Relaxed surfaces of La2CuO4 (I4/mmm)

Miller indices refer to the conventional cell with roughly a = 4.0 Å, c = 12.6 Å. A slab's termination, or an adsorbate's site, needn't be the most stable one. Unless it was free, the lattice is the bulk crystal's, which may come from another functional.

A (103) slab (8 Cu, 16 La and 32 O atoms), relaxed in r2SCAN with the first 24 atoms held:
56
Lattice="7.9855 0 0 1.9964 8.6967 0 0 0 26.4965" pbc="T T F"
O 1.996 2.286 11.439
O 5.989 2.286 11.439
La 3.993 8.678 12.003
La 7.986 8.678 12.003
Cu 1.996 5.947 12.163
O 3.993 5.947 12.163
Cu 5.989 5.947 12.163
O 7.986 5.947 12.163
La 3.993 3.216 12.322
La 7.986 3.216 12.322
O 3.993 0.911 12.886
O 7.986 0.911 12.886
O 1.996 4.572 13.61
O 5.989 4.572 13.61
O 3.993 8.233 14.334
O 7.986 8.233 14.334
La 3.993 5.928 14.898
La 7.986 5.928 14.898
Cu 1.996 3.197 15.058
O 3.993 3.197 15.058
Cu 5.989 3.197 15.058
O 7.986 3.197 15.058
La 3.993 0.466 15.217
La 7.986 0.466 15.217
O 3.993 1.444 8.448
O 7.986 1.444 8.446
O 1.996 5.113 8.489
O 5.989 5.112 8.489
La 1.996 2.742 9.089
La 5.989 2.742 9.088
La 3.993 5.942 9.324
La 7.986 5.942 9.325
Cu 1.996 8.665 9.415
Cu 5.989 8.665 9.415
O 3.993 8.548 9.464
O 7.986 8.548 9.464
O 3.993 3.791 10.071
O 7.986 3.791 10.072
O 1.997 7.291 10.769
O 5.989 7.291 10.768
O 1.996 6.782 15.858
O 5.989 6.783 15.858
O 1.996 1.878 16.43
O 5.989 1.878 16.431
O 3.993 5.49 17.334
O 7.985 5.49 17.334
La 3.993 3.106 17.758
La 7.985 3.106 17.758
Cu 1.996 0.429 17.928
Cu 5.989 0.427 17.925
O 3.992 0.3 17.991
O 7.986 0.3 17.991
La 1.997 6.312 18.07
La 5.989 6.313 18.069
O 1.996 3.97 18.633
O 5.989 3.968 18.634

A (102) slab (14 Cu, 28 La and 56 O atoms, net moment 0.1 μB), relaxed in r2SCAN with the first 32 atoms held:
98
Lattice="7.9855 0 0 0 14.9272 0 0 0 27.4469" pbc="T T F"
La 0 1.611 11.879
La 3.993 1.611 11.879
La 1.996 13.304 12.194
La 5.989 13.304 12.194
O 1.996 3.192 12.88
O 5.989 3.192 12.88
O 0 6.923 12.88
O 3.993 6.923 12.88
Cu 0 10.655 12.88
O 1.996 10.655 12.88
Cu 3.993 10.655 12.88
O 5.989 10.655 12.88
O 0 14.387 12.88
O 3.993 14.387 12.88
La 1.996 8.007 13.566
La 5.989 8.007 13.566
La 0 4.772 13.881
La 3.993 4.772 13.881
O 0 2.124 14.567
Cu 1.996 2.124 14.567
O 3.993 2.124 14.567
Cu 5.989 2.124 14.567
O 1.996 5.855 14.567
O 5.989 5.855 14.567
O 0 9.587 14.567
O 3.993 9.587 14.567
O 1.996 13.319 14.567
O 5.989 13.319 14.567
La 0 14.402 15.253
La 3.993 14.402 15.253
La 1.996 11.168 15.567
La 5.989 11.168 15.567
O 1.973 2.817 7.845
O 6.014 2.817 7.847
O -0.001 14.133 8.296
La 3.992 3.663 8.614
La 0.002 3.805 8.599
La 1.871 0.572 8.802
La 6.115 0.573 8.802
O 3.992 1.529 9.413
O 0.001 1.764 9.529
O 0.001 9.152 9.466
O 3.991 9.174 9.486
O 2.134 12.785 9.579
O 5.852 12.784 9.579
Cu 7.984 12.827 9.566
O 2.001 5.339 9.68
O 5.983 5.336 9.677
Cu 3.993 12.671 9.693
La 6.007 10.15 10.16
La 1.978 10.152 10.159
La 0.001 6.978 10.521
La 3.991 6.99 10.499
O 1.98 0.556 11.131
O 6.005 0.558 11.131
O 4.009 4.166 11.152
Cu 1.995 4.264 11.232
Cu 5.99 4.262 11.227
O 7.968 4.261 11.184
O 1.995 8.066 11.199
O 5.99 8.062 11.191
O 0.001 11.705 11.194
O 3.992 11.681 11.318
O 1.997 1.063 16.103
O 5.989 1.04 16.216
Cu 3.997 8.528 16.209
O 5.992 8.538 16.238
Cu 7.981 8.528 16.211
O 0 4.698 16.268
O 3.993 4.697 16.263
O 1.994 8.63 16.287
O 4.007 12.227 16.281
O 7.971 12.226 16.281
La 1.996 5.731 17.022
La 5.989 5.75 17.011
La 4.01 2.589 17.285
La 7.968 2.589 17.284
Cu 1.996 0.095 17.739
O 3.996 7.43 17.75
O 7.982 7.429 17.753
O 0.132 14.913 17.85
O 3.86 14.913 17.849
O 1.997 3.516 17.944
O 5.989 11.079 17.9
Cu 5.989 14.885 17.872
O 5.988 3.535 17.959
O 1.996 11.332 18.023
La 4.115 12.226 18.633
La 7.864 12.226 18.633
La 5.989 9.002 18.943
La 1.996 9.116 18.913
O 5.989 13.621 19.162
Cu 0.013 6.574 19.465
O 1.996 6.632 19.523
Cu 3.98 6.575 19.464
O 5.99 6.577 19.526
O 4.008 9.999 19.613
O 7.97 9.999 19.613
